Relaxed structures from a DFT study of an O vacancy near the interface of amorphous HfO2 on amorphous InGa3Zn2O8

They can include metastable forms and reference structures, such as a clean host or a free molecule. Learned potentials proposed many of the starting structures, and made any amorphous part.

A reaction's end (Ga30HHf40In10O159Zn20, charge +1), relaxed in HSE06:
260
Lattice="11 0 0 0 11 0 0 0 25.96" pbc="T T T"
O 6.248 8.421 0.007
Ga 0.855 4.853 0.163
O 0.639 1.35 0.404
Ga 1.79 9.378 0.564
O 4.499 5.754 0.727
O 4.286 10.995 0.66
O 10.268 5.853 0.924
O 0.453 8.125 0.856
O 3.421 8.468 0.905
Zn 4.768 1.893 0.999
In 9.76 2.446 1.111
O 7.722 9.97 1.278
O 1.815 5.523 1.646
Zn 7.301 0.851 1.691
O 7.174 5.856 1.697
Zn 7.066 7.974 1.768
In 9.785 9.801 1.825
O 1.044 10.384 1.96
O 6.22 2.627 2.138
Zn 5.696 4.585 2.072
Ga 4.49 9.779 2.09
Ga 1.406 1.296 2.153
O 3.153 2.034 2.191
Ga 0.501 6.781 2.253
O 0.592 3.033 2.398
In 3.455 6.77 2.445
O 8.995 7.783 2.35
O 9.344 0.858 2.471
O 8.908 3.74 2.548
Ga 8.884 5.628 2.53
Zn 2.608 3.853 2.696
O 5.206 8.081 2.854
O 5.774 0.053 2.972
O 1.716 7.852 3.136
O 4.216 4.92 3.365
O 10.586 5.803 3.535
O 3.341 10.169 3.48
Zn 7.549 2.887 3.607
Zn 4.048 1.012 3.706
Ga 1.508 9.655 3.731
Ga 0.146 4.078 3.884
O 10.282 9.638 3.977
O 1.16 0.755 4.09
O 8.182 6.052 4.298
In 10.074 0.785 4.501
In 9.028 7.964 4.493
Ga 6.734 10.647 4.462
O 1.881 4.288 4.564
Ga 5.423 7.877 4.706
O 7.073 8.883 4.685
O 8.014 0.952 4.945
O 3.464 6.907 4.882
O 10.24 2.961 5.029
O 6.607 3.566 5.094
Ga 3.447 5.063 5.153
O 3.677 1.962 5.278
Ga 7.205 5.199 5.545
O 1.596 9.299 5.587
O 5.884 6.441 5.715
O 5.853 0.231 5.971
In 1.895 1.256 6.013
Ga 2.749 8.03 6.125
Zn 5.062 2.91 6.154
O 4.558 8.694 6.344
O 9.707 7.905 6.455
O 10.787 0.322 6.569
Zn 10.995 9.322 6.683
Ga 7.419 1.101 6.754
Ga 10.436 3.4 6.793
O 4.064 4.532 6.831
Ga 4.724 10.381 7.108
O 1.039 2.642 7.312
O 10.52 5.145 7.286
O 7.923 5.199 7.269
O 3.014 0.013 7.386
Zn 5.648 7.239 7.412
O 6.296 2.319 7.572
O 9.071 2.335 7.561
Ga 9.105 6.614 7.612
O 2.041 7.425 7.71
O 8.274 10.771 7.794
Ga 9.88 0.663 8.184
Zn 0.924 5.894 8.236
O 7.383 7.652 8.245
O 5.744 10.396 8.623
In 7.671 3.61 8.65
O 0.405 9.782 8.675
Ga 4.221 4.674 8.751
O 4.535 6.655 8.892
Ga 7.425 9.423 8.854
Ga 2.187 10.338 8.888
Zn 1.795 2.642 9.002
Zn 5.448 1.55 9.195
O 3.768 2.899 9.185
O 10.18 6.889 9.213
Ga 2.837 7.394 9.448
O 6.012 4.638 9.573
O 2.355 5.475 9.591
O 3.429 9.177 9.594
O 1.94 0.775 9.968
O 9.9 1.002 10.018
Ga 10.705 8.658 10.001
O 7.167 2.06 10.082
O 8.934 9.323 10.126
In 6.304 6.65 10.197
O 8.862 4.164 10.402
O 6.408 8.841 10.491
O 1.315 7.798 10.626
O 1.127 3.167 10.734
Ga 9.529 5.866 10.668
Ga 4.845 9.902 10.664
O 4.805 0.723 10.794
Ga 8.314 0.975 11.011
Zn 0.467 0.369 11.095
In 3.276 1.997 11.234
O 8.128 6.854 11.189
Ga 1.827 4.836 11.347
Zn 7.231 3.5 11.514
O 10.925 5.285 11.718
Ga 7.937 8.822 11.667
O 3.464 4.007 11.781
O 5.06 6.652 11.877
O 0.044 9.552 11.876
In 10.316 3.117 11.951
O 7.692 10.729 12.207
O 4.503 9.379 12.379
O 8.409 2.174 12.478
Ga 4.711 5.036 12.549
Ga 1.089 8.007 12.512
O 10.935 1.228 12.752
O 2.065 6.274 12.844
O 2.743 0.929 12.926
O 6.23 4.105 12.957
Zn 5.669 8.059 13.17
O 1.082 3.617 13.372
O 10.565 7.335 13.443
O 7.575 8.28 13.359
Zn 10.316 10.424 13.44
Zn 3.418 10.208 13.612
H 9.656 4.193 13.753
Hf 0.281 5.458 13.885
Hf 7.359 0.776 14.081
Hf 1.438 1.809 14.137
O 2.069 8.589 14.065
O 4.346 5.235 14.41
Zn 8.889 7.443 14.495
O 5.659 2.007 14.704
Hf 3.185 6.907 14.72
O 8.897 10.665 14.722
Hf 5.822 4.002 15.032
O 4.914 7.932 14.962
O 0.556 10.901 15.068
O 8.384 2.115 15.316
O 6.112 10.603 15.258
O 1.683 5.629 15.375
O 2.871 2.327 15.522
O 3.284 10.528 15.522
O 7.438 4.973 15.595
O 10.122 5.743 15.574
O 0.114 2.357 15.658
Hf 9.218 3.934 15.973
Hf 9.883 0.827 16.102
Hf 4.573 0.952 16.116
O 7.968 7.831 16.145
Hf 1.547 9.448 16.161
Hf 6.174 8.831 16.417
O 2.686 7.659 16.594
O 10.975 8.036 16.669
O 5.448 3.948 17.017
Hf 0.723 6.17 17.109
Hf 1.809 2.981 17.167
O 0.005 4.1 17.19
O 5.499 7.162 17.541
O 10.171 10.347 17.464
O 5.938 1.192 17.589
Hf 9.141 8.46 17.738
O 8.477 4.245 17.767
Hf 6.859 5.603 17.797
O 9.501 1.827 17.868
O 3.502 1.888 17.891
O 4.953 9.687 17.891
O 7.512 9.684 17.857
O 2.176 10.041 17.887
O 2.224 4.815 18.019
Hf 3.686 8.066 18.434
O 1.039 1.689 18.479
O 8.259 6.82 18.68
Hf 5.286 2.826 18.791
Hf 10.09 3.623 18.998
O 10.774 5.75 18.951
O 1.664 7.487 18.978
Hf 10.105 0.389 19.222
Hf 6.423 10.93 19.196
Hf 2.701 0.467 19.308
O 6.117 4.74 19.419
O 10.145 8.425 19.533
O 3.842 6.438 19.668
O 6.922 2.08 19.785
Hf 1.794 5.606 19.936
O 4.644 0.913 19.96
O 3.281 9.404 20.078
O 8.383 10.788 20.078
O 0.8 10.765 20.166
O 0.78 3.846 20.313
O 8.889 4.509 20.331
O 9.931 2.03 20.443
O 4.228 3.432 20.441
Hf 9.467 6.504 20.469
Hf 0.971 8.755 20.516
O 6.151 9.751 20.898
O 2.391 1.578 21.098
Hf 4.735 5.328 21.194
Hf 7.545 3.277 21.284
O 0.418 6.781 21.277
O 8.06 7.691 21.319
Hf 0.592 2.23 21.548
O 2.664 5.591 21.752
Hf 8.105 9.636 21.786
Hf 4.388 9.053 21.867
O 10.283 9.458 21.92
Hf 4.216 2.008 22.01
O 6.626 4.929 21.989
O 5.285 7.188 22.005
O 2.292 8.436 22.129
O 6.22 2.153 22.509
O 9.129 5.756 22.525
O 4.256 10.968 22.525
O 8.694 2.804 22.885
O 4.237 3.971 22.903
Hf 7.223 6.707 22.963
O 0.499 3.443 23.116
Hf 1.636 6.774 23.083
O 0.444 0.92 23.237
O 7.125 8.751 23.435
O 8.676 10.742 23.468
Hf 10.665 10.139 23.733
Hf 9.688 4.33 23.813
O 3.172 1.709 24.008
O 0.359 8.211 23.979
O 4.251 8.926 24.01
Hf 7.099 2.232 24.417
O 3.092 6.358 24.411
O 0.293 5.788 24.488
O 5.777 5.982 24.465
Hf 3.935 10.861 24.564
O 6.094 0.329 24.704
Hf 1.282 2.166 24.686
Hf 4.138 4.494 24.785
O 8.404 6.764 24.767
O 8.025 4.002 24.964
O 1.928 10.322 24.972
Hf 7.497 9.936 25.118
O 5.422 3.022 25.408
Hf 10.184 7.361 25.385
Hf 4.612 7.466 25.364
O 10.667 3.493 25.513
O 2.324 3.822 25.462
O 9.606 9.432 25.476
Zn 7.23 5.53 25.79
O 8.224 1.372 25.892

A reaction's end (Ga30HHf40In10O159Zn20, charge +1), relaxed in HSE06:
260
Lattice="11 0 0 0 11 0 0 0 25.96" pbc="T T T"
O 6.251 8.419 0.005
Ga 0.844 4.834 0.189
O 0.632 1.346 0.404
Ga 1.791 9.356 0.563
O 4.503 5.741 0.736
O 4.282 10.996 0.655
O 0.482 8.082 0.839
O 10.255 5.826 0.939
O 3.428 8.464 0.912
Zn 4.765 1.893 1.002
In 9.745 2.448 1.106
O 7.705 9.985 1.275
Zn 7.289 0.865 1.674
O 1.819 5.524 1.654
O 7.177 5.857 1.689
Zn 7.076 7.975 1.764
In 9.78 9.817 1.811
O 1.036 10.376 1.937
Ga 1.407 1.305 2.143
O 6.224 2.623 2.134
Zn 5.714 4.58 2.098
Ga 4.496 9.785 2.086
O 3.155 2.042 2.185
Ga 0.504 6.78 2.261
O 9.015 7.803 2.31
O 0.598 3.056 2.379
O 9.347 0.859 2.45
O 8.889 3.726 2.546
Ga 8.887 5.609 2.516
In 3.458 6.779 2.46
Zn 2.629 3.859 2.708
O 5.222 8.094 2.84
O 5.765 0.063 2.963
O 1.71 7.858 3.142
O 4.231 4.935 3.373
O 10.579 5.808 3.539
O 3.337 10.176 3.464
Zn 7.554 2.849 3.628
Zn 4.048 1.016 3.705
Ga 1.501 9.665 3.71
Ga 0.172 4.091 3.879
O 10.295 9.647 3.957
O 1.163 0.766 4.05
O 8.161 6.086 4.247
Ga 6.745 10.676 4.444
In 10.081 0.799 4.478
In 9.047 7.974 4.464
O 1.899 4.331 4.56
Ga 5.449 7.915 4.69
O 7.099 8.915 4.662
O 8.011 1.015 4.884
O 3.481 6.945 4.863
O 10.268 2.969 5.013
O 6.579 3.589 5.074
Ga 3.466 5.102 5.161
O 3.663 1.967 5.272
Ga 7.192 5.224 5.493
O 1.63 9.353 5.572
O 5.884 6.472 5.692
O 5.867 0.285 5.941
In 1.895 1.204 5.995
Ga 2.794 8.088 6.103
Zn 5.041 2.921 6.158
O 4.6 8.743 6.323
O 9.735 7.902 6.419
O 10.803 0.313 6.51
Ga 7.441 1.156 6.716
Zn 0.026 9.312 6.671
Ga 10.471 3.406 6.779
O 4.077 4.563 6.835
Ga 4.77 10.428 7.105
O 7.928 5.245 7.197
O 1.054 2.607 7.294
O 10.547 5.147 7.282
O 3.055 0.037 7.396
Zn 5.689 7.27 7.393
O 9.07 2.349 7.498
O 6.309 2.354 7.563
Ga 9.122 6.63 7.592
O 2.116 7.455 7.685
O 8.289 10.774 7.677
Ga 9.885 0.666 8.109
Zn 0.963 5.951 8.176
O 7.402 7.673 8.256
In 7.67 3.67 8.569
O 0.512 9.736 8.615
O 5.793 10.462 8.612
Ga 4.223 4.707 8.766
Ga 7.471 9.477 8.824
Zn 1.906 2.583 8.935
O 4.602 6.709 8.887
Ga 2.245 10.354 8.903
Zn 5.543 1.57 9.226
O 3.837 2.907 9.177
O 10.238 6.935 9.159
Ga 2.907 7.444 9.429
O 2.436 5.507 9.514
O 5.984 4.667 9.649
O 3.503 9.222 9.635
O 10.004 0.92 9.902
Ga 10.754 8.676 9.946
O 1.988 0.765 10.012
O 8.971 9.306 10.017
O 7.272 2.142 10.089
O 8.674 4.44 10.216
In 6.348 6.716 10.208
O 6.449 8.928 10.505
Ga 9.545 5.968 10.624
O 1.397 7.795 10.604
O 1.307 3.208 10.668
Ga 4.894 9.976 10.703
O 4.859 0.796 10.825
Zn 0.478 0.318 11.095
Ga 8.533 1.292 11.135
Ga 1.904 4.917 11.245
O 8.171 6.956 11.241
In 3.301 2.049 11.257
Zn 7.001 3.707 11.347
In 10.405 3.09 11.6
O 10.982 5.331 11.609
Ga 8.008 8.883 11.613
O 3.5 4.078 11.791
O 10.998 9.474 11.788
O 5.05 6.761 11.874
O 8.097 10.786 12.218
Ga 1.084 8.029 12.489
O 4.655 9.574 12.475
Ga 4.68 5.163 12.595
O 10.906 0.992 12.827
O 7.535 2.125 12.775
O 2.124 6.292 12.818
O 2.737 0.997 12.961
O 6.231 4.301 13.012
H 8.113 2.741 13.232
Zn 5.692 8.12 13.186
Zn 9.927 10.34 13.216
O 0.871 3.547 13.354
O 7.594 8.408 13.354
O 10.591 7.353 13.452
Zn 3.372 10.249 13.62
Hf 0.323 5.455 13.765
O 2.075 8.61 14.042
Hf 1.292 1.736 14.117
Hf 7.229 0.601 14.201
Zn 8.79 7.272 14.386
O 4.211 5.209 14.453
O 9.59 5.189 14.682
Hf 3.143 6.927 14.732
O 5.553 1.956 14.79
O 8.836 10.552 14.823
O 4.905 7.872 14.967
Hf 5.685 3.953 15.062
O 0.564 10.934 15.217
O 8.324 2.012 15.311
O 1.508 5.74 15.375
O 5.972 10.512 15.35
O 2.757 2.272 15.543
O 3.226 10.455 15.562
O 10.996 2.367 15.679
O 7.278 4.844 15.763
Hf 9.138 3.782 16.018
Hf 9.863 0.729 16.108
O 7.948 7.722 16.131
Hf 4.444 0.928 16.167
Hf 1.503 9.452 16.188
Hf 6.153 8.736 16.457
O 2.671 7.612 16.652
O 10.906 7.89 16.666
Hf 1.718 2.971 17.144
O 5.285 3.89 17.064
O 10.951 4.27 17.076
Hf 0.905 6.236 17.287
O 10.154 10.278 17.503
O 5.842 1.136 17.615
O 5.468 7.089 17.575
Hf 9.108 8.38 17.737
O 9.451 1.815 17.838
O 8.486 4.231 17.825
Hf 6.827 5.515 17.817
O 3.395 1.838 17.914
O 7.49 9.624 17.851
O 2.102 10.034 17.924
O 4.942 9.598 17.967
O 2.232 4.747 18.077
O 0.922 1.763 18.511
Hf 3.699 8.008 18.491
O 8.232 6.765 18.698
Hf 5.205 2.774 18.821
Hf 10.118 3.629 18.997
O 10.808 5.705 19.015
O 1.671 7.413 19
Hf 10.049 0.396 19.213
Hf 6.378 10.88 19.2
Hf 2.644 0.449 19.346
O 6.124 4.63 19.468
O 10.149 8.346 19.533
O 3.843 6.39 19.725
O 6.872 2.012 19.78
O 4.584 0.88 19.978
Hf 1.8 5.536 20.048
O 3.227 9.373 20.101
O 8.354 10.744 20.07
O 0.735 10.763 20.175
O 8.912 4.476 20.349
O 9.87 2.03 20.441
O 0.774 3.81 20.376
O 4.15 3.416 20.467
Hf 9.46 6.476 20.493
Hf 0.937 8.741 20.546
O 6.12 9.726 20.915
O 2.343 1.543 21.128
Hf 7.529 3.241 21.244
Hf 4.747 5.285 21.249
O 0.429 6.751 21.31
O 8.044 7.672 21.322
Hf 0.533 2.173 21.569
O 2.671 5.573 21.835
Hf 8.082 9.611 21.792
Hf 4.361 9.028 21.893
O 10.28 9.421 21.923
Hf 4.182 1.988 22.033
O 6.642 4.905 22.005
O 5.274 7.165 22.024
O 2.263 8.431 22.16
O 6.196 2.135 22.488
O 9.132 5.758 22.536
O 4.23 10.947 22.533
O 8.669 2.792 22.873
O 4.248 3.952 22.932
Hf 7.218 6.694 22.978
O 0.474 3.413 23.12
Hf 1.622 6.771 23.134
O 0.423 0.894 23.258
O 7.117 8.737 23.442
O 8.674 10.718 23.463
Hf 10.652 10.111 23.747
Hf 9.673 4.311 23.81
O 3.156 1.694 24.01
O 0.329 8.19 23.999
O 4.242 8.909 24.022
Hf 7.083 2.224 24.398
O 0.277 5.77 24.509
O 5.767 5.97 24.469
O 3.08 6.356 24.452
Hf 3.918 10.846 24.572
O 6.08 0.32 24.687
Hf 1.268 2.162 24.69
Hf 4.13 4.489 24.816
O 8.388 6.747 24.777
O 8.016 3.985 24.962
O 1.917 10.298 24.968
Hf 7.487 9.941 25.123
O 5.414 3.011 25.408
Hf 10.163 7.34 25.412
Hf 4.616 7.456 25.383
O 10.653 3.482 25.511
O 2.312 3.809 25.472
O 9.6 9.422 25.492
Zn 7.215 5.505 25.792
O 8.214 1.357 25.866
